Relaxed structures from a DFT study of an adatom of S on free-standing monolayer 2H-WSe2

They can include metastable forms and reference structures, such as a clean host or a free molecule. Learned potentials proposed many of the starting structures, and made any amorphous part.

A slab (SSe72W36, charge -2), relaxed in r2SCAN+rVV10:
109
Lattice="19.7951 0 0 -9.8975 17.143 0 0 0 19" pbc="T T F"
Se 8.247 16.187 6.583
Se 3.302 1.904 6.725
Se 6.598 1.899 6.729
Se 9.897 1.899 6.729
Se 13.193 1.904 6.725
Se -1.65 4.74 6.73
Se 1.642 4.756 6.726
Se 4.946 4.76 6.729
Se 8.247 4.759 6.729
Se 11.549 4.76 6.729
Se 14.852 4.756 6.726
Se -3.298 7.613 6.732
Se -0.002 7.613 6.732
Se 3.297 7.617 6.73
Se 6.596 7.618 6.729
Se 9.899 7.618 6.729
Se 13.198 7.617 6.73
Se -4.952 10.477 6.732
Se -1.65 10.473 6.73
Se 1.651 10.477 6.732
Se 4.948 10.481 6.727
Se 8.247 10.47 6.726
Se 11.547 10.481 6.727
Se -6.616 13.34 6.731
Se -3.304 13.331 6.732
Se 0.003 13.331 6.732
Se 3.315 13.34 6.731
Se -4.955 16.183 6.727
Se -1.65 16.186 6.73
Se 1.655 16.183 6.727
Se 0 1.868 6.752
Se 16.495 1.869 6.751
Se 6.627 13.347 6.753
Se 9.868 13.347 6.753
Se -8.277 16.205 6.752
Se 4.977 16.205 6.752
W 3.315 0.014 8.395
W 13.18 0.014 8.395
W 18.145 2.843 8.398
W 1.672 2.859 8.395
W 4.948 2.854 8.392
W 8.247 2.853 8.392
W 11.547 2.854 8.392
W 14.823 2.859 8.395
W -3.294 5.705 8.395
W -0.006 5.705 8.395
W 3.292 5.711 8.392
W 6.597 5.712 8.392
W 9.898 5.712 8.392
W 13.203 5.711 8.392
W -4.949 8.569 8.394
W -1.65 8.569 8.394
W 1.648 8.569 8.394
W 4.945 8.574 8.393
W 8.247 8.569 8.392
W 11.549 8.574 8.393
W -6.602 11.434 8.395
W -3.299 11.425 8.395
W -0.001 11.425 8.395
W 3.301 11.434 8.396
W 6.605 11.404 8.396
W 9.89 11.404 8.396
W -4.958 14.281 8.395
W -1.65 14.282 8.394
W 1.657 14.281 8.395
W 4.958 14.288 8.399
W 11.537 14.288 8.399
W 8.247 14.426 8.403
W -3.303 17.134 8.393
W 0.003 17.134 8.393
W 6.722 17.069 8.402
W 9.772 17.069 8.402
Se 0.004 1.877 10.055
Se 3.303 1.905 10.063
Se 6.598 1.901 10.056
Se 9.897 1.901 10.056
Se 13.191 1.905 10.063
Se 16.491 1.877 10.055
Se -1.65 4.742 10.062
Se 1.644 4.756 10.062
Se 4.947 4.759 10.056
Se 8.247 4.759 10.055
Se 11.548 4.759 10.056
Se 14.85 4.756 10.062
Se -3.299 7.613 10.057
Se -0.002 7.613 10.057
Se 3.298 7.616 10.056
Se 6.597 7.617 10.056
Se 9.898 7.617 10.056
Se 13.196 7.616 10.056
Se -4.952 10.476 10.057
Se -1.65 10.473 10.059
Se 1.651 10.476 10.057
Se 4.948 10.479 10.063
Se 8.247 10.468 10.064
Se 11.546 10.479 10.063
Se -6.614 13.339 10.063
Se -3.303 13.331 10.057
Se 0.003 13.331 10.057
Se 3.313 13.339 10.063
Se 6.622 13.339 10.056
Se 9.873 13.339 10.056
Se -8.268 16.205 10.055
Se -4.954 16.185 10.063
Se -1.65 16.187 10.056
Se 1.654 16.185 10.063
Se 4.968 16.205 10.055
Se 8.247 16.19 10.228
S 8.247 16.206 12.417

A slab (SSe72W36, charge -2, net moment 2 μB), relaxed in r2SCAN+rVV10:
109
Lattice="19.7951 0 0 -9.8975 17.143 0 0 0 19" pbc="T T F"
Se 0.002 1.893 6.748
Se 3.3 1.902 6.745
Se 6.601 1.903 6.745
Se 9.901 1.902 6.745
Se 13.202 1.903 6.744
Se 16.498 1.895 6.749
Se -1.646 4.753 6.748
Se 1.649 4.76 6.74
Se 4.949 4.761 6.746
Se 8.251 4.761 6.742
Se 11.551 4.761 6.745
Se 14.852 4.76 6.741
Se -3.295 7.616 6.746
Se 0.002 7.616 6.747
Se 3.302 7.618 6.745
Se 6.599 7.62 6.746
Se 9.901 7.618 6.745
Se 13.201 7.618 6.747
Se -4.947 10.477 6.747
Se -1.646 10.475 6.743
Se 1.653 10.477 6.746
Se 4.951 10.478 6.74
Se 8.251 10.477 6.745
Se 11.55 10.479 6.742
Se -6.601 13.336 6.746
Se -3.298 13.333 6.747
Se 0.005 13.332 6.746
Se 3.31 13.336 6.748
Se 6.611 13.338 6.75
Se 9.893 13.337 6.747
Se -8.253 16.193 6.746
Se -4.949 16.187 6.742
Se -1.645 16.189 6.746
Se 1.655 16.188 6.74
Se 4.96 16.195 6.75
Se 8.252 16.19 6.691
W 3.306 -0.001 8.407
W 13.191 0.001 8.407
W 18.148 2.848 8.408
W 1.655 2.862 8.407
W 4.951 2.855 8.405
W 8.251 2.859 8.405
W 11.552 2.855 8.406
W 14.843 2.862 8.407
W -3.298 5.709 8.408
W 0.006 5.709 8.407
W 3.294 5.712 8.406
W 6.604 5.712 8.405
W 9.898 5.711 8.405
W 13.205 5.708 8.406
W -4.943 8.57 8.407
W -1.647 8.574 8.407
W 1.654 8.57 8.407
W 4.949 8.578 8.406
W 8.252 8.572 8.406
W 11.549 8.577 8.406
W -6.6 11.43 8.407
W -3.293 11.425 8.407
W 0 11.426 8.407
W 3.307 11.427 8.407
W 6.598 11.42 8.407
W 9.903 11.423 8.407
W -8.25 14.288 8.408
W -4.951 14.288 8.407
W -1.645 14.284 8.407
W 1.655 14.289 8.407
W 4.959 14.29 8.409
W 8.255 14.332 8.405
W -3.302 17.138 8.406
W 0.01 17.138 8.406
W 6.643 17.119 8.405
W 9.863 17.117 8.405
Se 0.004 1.892 10.07
Se 3.301 1.902 10.068
Se 6.601 1.903 10.067
Se 9.901 1.903 10.067
Se 13.201 1.903 10.069
Se 16.497 1.895 10.072
Se -1.646 4.752 10.069
Se 1.65 4.759 10.073
Se 4.95 4.761 10.066
Se 8.251 4.761 10.069
Se 11.55 4.761 10.067
Se 14.852 4.759 10.074
Se -3.295 7.616 10.069
Se 0.002 7.616 10.068
Se 3.303 7.618 10.068
Se 6.6 7.62 10.066
Se 9.9 7.618 10.067
Se 13.2 7.617 10.066
Se -4.948 10.477 10.068
Se -1.646 10.475 10.071
Se 1.653 10.477 10.068
Se 4.952 10.478 10.074
Se 8.252 10.476 10.068
Se 11.549 10.479 10.073
Se -6.602 13.337 10.07
Se -3.298 13.333 10.067
Se 0.005 13.332 10.069
Se 3.31 13.336 10.068
Se 6.612 13.337 10.071
Se 9.892 13.336 10.072
Se -8.253 16.195 10.072
Se -4.95 16.189 10.072
Se -1.646 16.19 10.066
Se 1.655 16.189 10.074
Se 4.959 16.196 10.071
Se 8.253 16.19 10.116
S 8.26 16.191 12.309

A slab (SSe72W36), relaxed in r2SCAN+rVV10:
109
Lattice="19.7951 0 0 -9.8975 17.143 0 0 0 19" pbc="T T F"
Se 0.003 1.919 6.895
Se 3.3 1.905 6.924
Se 6.6 1.905 6.93
Se 9.897 1.904 6.93
Se 13.197 1.905 6.924
Se 16.493 1.919 6.895
Se -1.649 4.767 6.925
Se 1.651 4.767 6.926
Se 4.95 4.763 6.93
Se 8.248 4.762 6.933
Se 11.547 4.762 6.93
Se 14.846 4.766 6.926
Se -3.298 7.621 6.932
Se 0 7.621 6.932
Se 3.299 7.619 6.933
Se 6.598 7.618 6.93
Se 9.898 7.618 6.93
Se 13.198 7.619 6.933
Se -4.946 10.475 6.932
Se -1.649 10.476 6.935
Se 1.648 10.475 6.932
Se 4.946 10.473 6.926
Se 8.248 10.476 6.925
Se 11.551 10.473 6.926
Se -6.593 13.33 6.924
Se -3.297 13.332 6.932
Se -0.001 13.332 6.932
Se 3.295 13.33 6.925
Se 6.588 13.324 6.896
Se 9.909 13.324 6.896
Se -8.234 16.186 6.895
Se -4.944 16.189 6.925
Se -1.649 16.19 6.933
Se 1.645 16.189 6.926
Se 4.935 16.186 6.895
Se 8.248 16.19 6.88
W 0.012 0.006 8.546
W 16.485 0.006 8.545
W 8.248 14.273 8.546
W 6.597 0 8.595
W 9.9 0 8.595
W 18.146 2.845 8.574
W 1.64 2.855 8.582
W 4.948 2.856 8.592
W 8.248 2.856 8.596
W 11.549 2.856 8.592
W 14.856 2.855 8.582
W -3.3 5.713 8.593
W 0.002 5.713 8.593
W 3.299 5.712 8.595
W 6.598 5.715 8.596
W 9.899 5.714 8.596
W 13.198 5.712 8.595
W -4.948 8.571 8.598
W -1.649 8.57 8.599
W 1.65 8.572 8.598
W 4.951 8.573 8.596
W 8.248 8.573 8.593
W 11.546 8.573 8.595
W -6.599 11.428 8.592
W -3.3 11.429 8.599
W 0.002 11.429 8.599
W 3.301 11.428 8.593
W 6.596 11.438 8.583
W 9.901 11.438 8.583
W -4.949 14.287 8.592
W -1.649 14.285 8.598
W 1.651 14.287 8.593
W 4.959 14.292 8.574
W 11.538 14.291 8.573
W -6.604 17.135 8.582
W 3.306 17.135 8.582
S 8.248 16.191 10.001
Se -0.009 1.88 10.239
Se 3.29 1.899 10.248
Se 13.207 1.899 10.249
Se 16.505 1.88 10.24
Se -1.649 4.746 10.249
Se 8.249 10.488 10.249
Se -6.611 13.341 10.249
Se 3.313 13.341 10.25
Se 6.615 13.354 10.24
Se 9.882 13.353 10.239
Se -8.273 16.195 10.239
Se 4.975 16.195 10.24
Se 6.596 1.904 10.26
Se 9.901 1.904 10.26
Se 1.647 4.753 10.256
Se 4.947 4.759 10.26
Se 8.248 4.762 10.261
Se 11.549 4.759 10.26
Se 14.85 4.753 10.256
Se -3.299 7.615 10.262
Se 0 7.615 10.262
Se 3.301 7.618 10.261
Se 6.6 7.622 10.26
Se 9.897 7.622 10.26
Se 13.196 7.618 10.261
Se -4.952 10.478 10.262
Se -1.649 10.476 10.264
Se 1.654 10.478 10.263
Se 4.955 10.483 10.256
Se 11.542 10.483 10.256
Se -3.302 13.335 10.262
Se 0.004 13.335 10.262
Se -4.957 16.192 10.256
Se -1.649 16.192 10.261
Se 1.659 16.192 10.256
Se 8.249 16.191 12.12

A slab (SSe72W36), relaxed in HSE06:
109
Lattice="19.7233 0 0 -9.8616 17.0809 0 0 0 19" pbc="T T F"
Se 0.003 1.911 6.893
Se 3.287 1.898 6.919
Se 6.575 1.898 6.923
Se 9.862 1.898 6.923
Se 13.15 1.897 6.919
Se 16.434 1.91 6.893
Se -1.643 4.749 6.919
Se 1.645 4.748 6.92
Se 4.931 4.745 6.923
Se 8.218 4.745 6.925
Se 11.505 4.745 6.923
Se 14.792 4.748 6.92
Se -3.287 7.593 6.925
Se 0 7.593 6.925
Se 3.287 7.592 6.926
Se 6.574 7.591 6.923
Se 9.862 7.591 6.923
Se 13.15 7.591 6.925
Se -4.929 10.437 6.924
Se -1.643 10.438 6.927
Se 1.642 10.437 6.925
Se 4.928 10.436 6.92
Se 8.218 10.439 6.919
Se 11.508 10.436 6.92
Se -6.57 13.283 6.919
Se -3.285 13.284 6.924
Se -0.001 13.284 6.925
Se 3.284 13.282 6.919
Se 6.565 13.276 6.894
Se 9.872 13.277 6.894
Se -8.205 16.127 6.893
Se -4.927 16.131 6.919
Se -1.643 16.131 6.925
Se 1.64 16.13 6.919
Se 4.919 16.127 6.893
Se 8.218 16.131 6.881
W 0.011 0.005 8.542
W 16.426 0.006 8.542
W 8.219 14.222 8.543
W 6.573 0 8.584
W 9.864 0 8.585
W 1.635 2.844 8.574
W 4.93 2.846 8.582
W 8.218 2.846 8.585
W 11.507 2.846 8.582
W 14.802 2.844 8.574
W 18.08 2.835 8.567
W -3.288 5.692 8.583
W 0.002 5.692 8.583
W 3.287 5.692 8.585
W 6.574 5.694 8.586
W 9.863 5.694 8.585
W 13.15 5.692 8.585
W -4.93 8.54 8.587
W -1.643 8.539 8.588
W 1.643 8.54 8.587
W 4.932 8.541 8.585
W 8.218 8.542 8.583
W 11.505 8.542 8.585
W -6.575 11.387 8.582
W -3.288 11.388 8.587
W 0.001 11.387 8.588
W 3.289 11.386 8.583
W 6.572 11.396 8.575
W 9.865 11.396 8.575
W -4.931 14.235 8.582
W -1.643 14.233 8.587
W 1.644 14.235 8.583
W 4.94 14.239 8.567
W 11.497 14.239 8.567
W -6.58 17.074 8.574
W 3.294 17.073 8.574
S 8.219 16.132 9.996
Se -0.008 1.875 10.23
Se 3.279 1.892 10.236
Se 6.572 1.897 10.246
Se 9.865 1.898 10.246
Se 13.158 1.893 10.236
Se 16.445 1.875 10.23
Se -1.643 4.731 10.237
Se 1.641 4.737 10.243
Se 4.93 4.742 10.246
Se 8.218 4.744 10.247
Se 11.507 4.742 10.246
Se 14.796 4.737 10.243
Se -3.287 7.588 10.248
Se 0 7.588 10.248
Se 3.289 7.59 10.247
Se 6.576 7.594 10.246
Se 9.861 7.594 10.246
Se 13.148 7.591 10.246
Se -4.933 10.44 10.248
Se -1.643 10.438 10.249
Se 1.647 10.44 10.248
Se 4.936 10.444 10.243
Se 8.219 10.448 10.237
Se 11.501 10.444 10.243
Se -6.585 13.292 10.237
Se -3.29 13.287 10.248
Se 0.003 13.287 10.248
Se 3.299 13.292 10.237
Se 6.589 13.303 10.23
Se 9.848 13.304 10.23
Se -8.241 16.136 10.229
Se -4.938 16.133 10.242
Se -1.643 16.133 10.246
Se 1.651 16.133 10.243
Se 4.954 16.135 10.23
Se 8.222 16.133 12.119

A slab (SSe72W36, charge -1, net moment 1 μB), relaxed in HSE06:
109
Lattice="19.7233 0 0 -9.8616 17.0809 0 0 0 19" pbc="T T F"
Se -8.219 16.132 6.709
Se 0.001 1.889 6.767
Se 3.287 1.889 6.767
Se 6.575 1.898 6.763
Se 9.862 1.897 6.765
Se 13.149 1.897 6.765
Se 16.436 1.898 6.763
Se -1.641 4.743 6.764
Se 1.644 4.738 6.765
Se 4.928 4.744 6.764
Se 8.217 4.745 6.765
Se 11.505 4.745 6.765
Se 14.794 4.745 6.765
Se -3.286 7.592 6.766
Se 0.001 7.591 6.766
Se 3.287 7.591 6.766
Se 6.574 7.592 6.766
Se 9.861 7.592 6.765
Se 13.15 7.592 6.765
Se -4.93 10.441 6.764
Se -1.644 10.439 6.766
Se 1.644 10.438 6.766
Se 4.931 10.439 6.766
Se 8.218 10.441 6.764
Se 11.505 10.438 6.763
Se -6.582 13.29 6.767
Se -3.293 13.288 6.765
Se -0.001 13.285 6.766
Se 3.288 13.285 6.766
Se 6.58 13.288 6.765
Se 9.869 13.29 6.767
Se -4.939 16.136 6.767
Se -1.646 16.13 6.764
Se 1.644 16.131 6.766
Se 4.933 16.13 6.764
Se 8.226 16.135 6.767
W 6.579 0.006 8.425
W 16.433 0.005 8.425
W 1.644 2.842 8.426
W 4.938 2.848 8.425
W 8.218 2.847 8.425
W 11.506 2.846 8.425
W 14.793 2.846 8.425
W 18.074 2.847 8.425
W -3.285 5.693 8.425
W 0.002 5.692 8.426
W 3.285 5.692 8.426
W 6.572 5.693 8.425
W 9.861 5.694 8.425
W 13.15 5.694 8.425
W -4.93 8.543 8.425
W -1.643 8.541 8.426
W 1.644 8.541 8.427
W 4.931 8.541 8.426
W 8.217 8.543 8.425
W 11.505 8.541 8.425
W -3.288 11.39 8.426
W 0 11.387 8.427
W 3.287 11.387 8.427
W 6.575 11.39 8.426
W 9.864 11.381 8.425
W 13.146 11.381 8.425
W -4.935 14.237 8.426
W -1.646 14.233 8.426
W 1.644 14.234 8.426
W 4.934 14.233 8.426
W 8.223 14.237 8.426
W -8.218 14.279 8.422
W -9.823 17.059 8.423
W -6.614 17.058 8.422
W -0.001 17.079 8.425
W 3.289 17.079 8.425
Se 0 1.889 10.088
Se 3.288 1.888 10.088
Se 6.575 1.898 10.087
Se 9.861 1.898 10.086
Se 13.15 1.898 10.086
Se 16.436 1.898 10.087
Se -1.641 4.742 10.088
Se 1.644 4.736 10.088
Se 4.929 4.742 10.088
Se 8.218 4.744 10.086
Se 11.505 4.745 10.086
Se 14.793 4.744 10.086
Se -3.287 7.591 10.086
Se 0.001 7.59 10.087
Se 3.287 7.59 10.087
Se 6.575 7.591 10.086
Se 9.862 7.592 10.086
Se 13.149 7.592 10.086
Se -4.932 10.442 10.088
Se -1.645 10.44 10.087
Se 1.644 10.438 10.088
Se 4.932 10.439 10.087
Se 8.219 10.442 10.088
Se 11.505 10.438 10.087
Se -6.583 13.29 10.088
Se -3.294 13.289 10.088
Se -0.002 13.286 10.087
Se 3.289 13.286 10.087
Se 6.582 13.289 10.088
Se 9.87 13.29 10.088
Se -8.219 16.132 10.131
Se -4.939 16.137 10.088
Se -1.647 16.131 10.088
Se 1.644 16.132 10.086
Se 4.935 16.131 10.088
Se 8.226 16.137 10.088
S -8.226 16.135 12.291

A slab (SSe72W36, charge -2), relaxed in HSE06:
109
Lattice="19.7233 0 0 -9.8616 17.0809 0 0 0 19" pbc="T T F"
Se -8.218 16.132 6.587
Se 6.581 1.901 6.725
Se 9.862 1.895 6.73
Se 13.148 1.895 6.729
Se 16.431 1.901 6.724
Se -1.637 4.74 6.728
Se 1.644 4.724 6.731
Se 4.925 4.74 6.728
Se 8.217 4.746 6.729
Se 11.505 4.745 6.728
Se 14.794 4.746 6.729
Se -3.285 7.593 6.729
Se 0.002 7.588 6.732
Se 3.286 7.587 6.732
Se 6.573 7.592 6.73
Se 9.86 7.592 6.729
Se 13.151 7.592 6.729
Se -4.932 10.446 6.728
Se -1.646 10.442 6.732
Se 1.644 10.438 6.729
Se 4.934 10.441 6.732
Se 8.219 10.446 6.728
Se 11.505 10.431 6.725
Se -3.305 13.295 6.731
Se -0.004 13.286 6.732
Se 3.291 13.285 6.732
Se 6.592 13.295 6.73
Se -1.651 16.129 6.728
Se 1.643 16.13 6.729
Se 4.938 16.129 6.728
Se 0.001 1.861 6.755
Se 3.288 1.86 6.757
Se -6.606 13.304 6.756
Se 9.894 13.303 6.757
Se 8.25 16.15 6.755
Se -4.963 16.151 6.757
W 6.591 0.022 8.393
W 16.421 0.021 8.392
W 1.644 2.838 8.396
W 8.219 2.847 8.389
W 11.506 2.846 8.388
W 14.791 2.847 8.388
W 18.054 2.849 8.392
W 4.958 2.85 8.393
W -3.281 5.694 8.389
W 0.006 5.687 8.391
W 3.282 5.687 8.391
W 6.569 5.694 8.389
W 9.862 5.694 8.388
W 13.149 5.693 8.388
W -4.927 8.545 8.389
W -1.643 8.541 8.39
W 1.644 8.541 8.391
W 4.931 8.54 8.39
W 8.215 8.545 8.389
W 11.505 8.539 8.389
W -3.29 11.396 8.392
W 0.001 11.387 8.391
W 3.286 11.386 8.391
W 6.578 11.395 8.391
W 9.872 11.362 8.392
W 13.138 11.363 8.393
W -4.939 14.239 8.397
W -1.652 14.232 8.392
W 1.644 14.234 8.39
W 4.94 14.232 8.391
W 8.226 14.238 8.396
W -8.217 14.382 8.406
W -9.735 17.008 8.405
W -6.703 17.006 8.406
W -0.002 17.075 8.389
W 3.29 17.076 8.389
Se -0.005 1.874 10.049
Se 3.293 1.874 10.049
Se 9.863 1.897 10.048
Se 13.149 1.896 10.048
Se 8.218 4.746 10.049
Se 11.506 4.744 10.049
Se 14.793 4.746 10.048
Se -3.286 7.592 10.049
Se 0.001 7.588 10.049
Se 3.286 7.588 10.05
Se 6.574 7.592 10.049
Se 9.86 7.591 10.049
Se 13.15 7.591 10.048
Se -1.646 10.441 10.05
Se 4.933 10.441 10.049
Se -6.598 13.292 10.05
Se -0.003 13.286 10.05
Se 3.291 13.286 10.049
Se 9.885 13.292 10.049
Se -4.949 16.149 10.05
Se 1.644 16.131 10.049
Se 8.236 16.148 10.049
Se 6.583 1.903 10.058
Se 16.428 1.902 10.056
Se -1.64 4.741 10.054
Se 1.644 4.729 10.056
Se 4.927 4.742 10.055
Se -4.932 10.443 10.055
Se 1.644 10.438 10.052
Se 8.219 10.443 10.055
Se 11.505 10.429 10.058
Se -3.301 13.293 10.057
Se 6.588 13.293 10.056
Se -1.648 16.13 10.055
Se 4.936 16.13 10.054
Se -8.219 16.132 10.235
S -8.222 16.133 12.414

A slab (SSe72W36, charge -2), relaxed in HSE06:
109
Lattice="19.7233 0 0 -9.8616 17.0809 0 0 0 19" pbc="T T F"
Se 8.217 16.129 6.586
Se 3.292 1.898 6.722
Se 6.574 1.893 6.726
Se 9.861 1.893 6.726
Se 13.143 1.898 6.722
Se -1.644 4.721 6.728
Se 1.636 4.736 6.725
Se 4.928 4.744 6.726
Se 8.217 4.742 6.725
Se 11.506 4.743 6.726
Se 14.798 4.736 6.725
Se -3.287 7.584 6.729
Se -0.002 7.584 6.729
Se 3.285 7.59 6.726
Se 6.572 7.591 6.727
Se 9.863 7.591 6.727
Se 13.149 7.59 6.726
Se -4.935 10.439 6.729
Se -1.644 10.436 6.727
Se 1.646 10.439 6.729
Se 4.932 10.444 6.726
Se 8.217 10.431 6.723
Se 11.503 10.444 6.726
Se -6.593 13.293 6.729
Se -3.293 13.284 6.729
Se 0.004 13.284 6.729
Se 3.304 13.293 6.729
Se -4.94 16.126 6.725
Se -1.645 16.128 6.726
Se 1.651 16.126 6.725
Se -0.001 1.857 6.755
Se 16.436 1.858 6.754
Se 6.605 13.302 6.755
Se 9.829 13.302 6.755
Se -8.252 16.149 6.756
Se 4.963 16.149 6.756
W 3.303 0.019 8.391
W 13.132 0.018 8.391
W 1.669 2.847 8.39
W 4.931 2.845 8.386
W 8.217 2.843 8.385
W 11.503 2.845 8.386
W 14.766 2.847 8.39
W 18.079 2.836 8.395
W -3.283 5.684 8.389
W -0.006 5.684 8.389
W 3.28 5.691 8.386
W 6.573 5.692 8.385
W 9.861 5.692 8.385
W 13.154 5.691 8.386
W -1.644 8.538 8.387
W 1.643 8.538 8.387
W 4.927 8.543 8.386
W 8.217 8.538 8.386
W 11.507 8.543 8.386
W 14.791 8.538 8.387
W -6.578 11.393 8.389
W -3.288 11.384 8.387
W -0.001 11.384 8.387
W 3.29 11.393 8.389
W 6.584 11.362 8.391
W 9.851 11.362 8.391
W -4.941 14.231 8.389
W -1.645 14.232 8.387
W 1.652 14.23 8.389
W 4.937 14.236 8.396
W 11.497 14.236 8.396
W 8.217 14.377 8.405
W 6.702 17.006 8.405
W 9.732 17.005 8.405
W -3.291 17.073 8.386
W 0.002 17.073 8.386
Se 0.005 1.873 10.048
Se 6.574 1.894 10.045
Se 9.86 1.894 10.045
Se 16.43 1.873 10.048
Se 4.929 4.743 10.045
Se 8.217 4.742 10.045
Se 11.505 4.743 10.045
Se -3.287 7.585 10.046
Se -0.002 7.585 10.046
Se 3.286 7.589 10.046
Se 6.572 7.589 10.046
Se 9.862 7.589 10.046
Se 13.148 7.589 10.046
Se -4.934 10.438 10.047
Se -1.644 10.436 10.048
Se 1.645 10.438 10.047
Se -3.291 13.283 10.046
Se 0.002 13.283 10.046
Se 6.596 13.29 10.049
Se 9.838 13.29 10.049
Se -8.236 16.147 10.048
Se -1.644 16.129 10.046
Se 4.948 16.147 10.048
Se 3.295 1.9 10.055
Se 13.14 1.9 10.055
Se -1.644 4.727 10.054
Se 1.639 4.738 10.053
Se 14.795 4.738 10.052
Se 4.931 10.441 10.053
Se 8.217 10.428 10.056
Se 11.504 10.441 10.053
Se -6.588 13.29 10.055
Se 3.299 13.29 10.055
Se -4.936 16.128 10.053
Se 1.647 16.128 10.053
Se 8.217 16.13 10.234
S 8.215 16.123 12.414

A slab (SSe72W36), relaxed in rev-vdW-DF2:
109
Lattice="19.8263 0 0 -9.9132 17.1701 0 0 0 19" pbc="T T F"
Se -0.005 1.926 6.811
Se 3.309 1.926 6.811
Se 6.609 1.908 6.833
Se 9.914 1.908 6.831
Se 13.216 1.908 6.831
Se 16.521 1.908 6.833
Se -1.654 4.775 6.83
Se 1.652 4.771 6.836
Se 4.958 4.775 6.83
Se 8.261 4.77 6.831
Se 11.565 4.769 6.833
Se 14.869 4.77 6.831
Se -3.303 7.632 6.834
Se 0 7.633 6.834
Se 3.304 7.633 6.834
Se 6.608 7.632 6.834
Se 9.913 7.63 6.831
Se 13.218 7.63 6.831
Se -4.953 10.488 6.831
Se -1.651 10.493 6.834
Se 1.652 10.493 6.837
Se 4.955 10.493 6.834
Se 8.257 10.488 6.83
Se 11.565 10.492 6.833
Se -6.596 13.342 6.811
Se 9.9 13.342 6.811
Se -3.303 13.354 6.837
Se 0.001 13.353 6.834
Se 3.303 13.353 6.834
Se 6.607 13.354 6.836
Se -4.939 16.211 6.811
Se -1.646 16.215 6.83
Se 1.652 16.215 6.834
Se 4.951 16.215 6.83
Se 8.243 16.211 6.811
Se -8.261 16.216 6.868
W 3.358 0.031 8.495
W 9.913 0.001 8.514
W 13.217 0.001 8.514
W 19.772 0.031 8.494
W -1.647 2.867 8.509
W 1.652 2.852 8.508
W 4.951 2.867 8.509
W 8.263 2.863 8.512
W 11.565 2.861 8.513
W 14.867 2.863 8.512
W -3.306 5.723 8.514
W -0.004 5.725 8.514
W 3.308 5.725 8.514
W 6.61 5.723 8.514
W 9.912 5.724 8.513
W 13.218 5.724 8.513
W -4.957 8.584 8.514
W -1.651 8.586 8.516
W 1.652 8.584 8.517
W 4.955 8.586 8.516
W 8.262 8.584 8.514
W 11.565 8.583 8.512
W -6.601 11.449 8.51
W -3.305 11.443 8.515
W -0.001 11.447 8.517
W 3.305 11.447 8.517
W 6.609 11.443 8.514
W 9.906 11.449 8.509
W 11.565 14.246 8.495
W -4.966 14.314 8.508
W -1.649 14.311 8.515
W 1.652 14.307 8.516
W 4.953 14.311 8.514
W 8.27 14.314 8.508
W -3.303 17.162 8.509
W 6.607 17.162 8.509
Se -8.262 16.217 10.076
Se -0.005 1.91 10.197
Se 3.308 1.91 10.198
Se 6.607 1.907 10.188
Se 9.913 1.909 10.195
Se 13.218 1.909 10.195
Se 16.523 1.907 10.188
Se -1.654 4.77 10.195
Se 1.652 4.764 10.189
Se 4.958 4.77 10.196
Se 8.261 4.769 10.195
Se 11.565 4.769 10.194
Se 14.869 4.769 10.195
Se -3.305 7.631 10.195
Se 0 7.63 10.198
Se 3.304 7.63 10.198
Se 6.609 7.631 10.195
Se 9.914 7.631 10.195
Se 13.217 7.631 10.195
Se -4.957 10.491 10.196
Se -1.653 10.493 10.198
Se 1.652 10.493 10.197
Se 4.957 10.493 10.198
Se 8.261 10.491 10.196
Se 11.565 10.494 10.188
Se -6.609 13.35 10.198
Se -3.31 13.358 10.19
Se -0.001 13.355 10.198
Se 3.305 13.355 10.198
Se 6.614 13.358 10.189
Se 9.913 13.35 10.198
Se -4.953 16.219 10.198
Se -1.651 16.217 10.196
Se 1.652 16.217 10.195
Se 4.955 16.217 10.195
Se 8.257 16.219 10.197
S -8.264 16.217 12.189
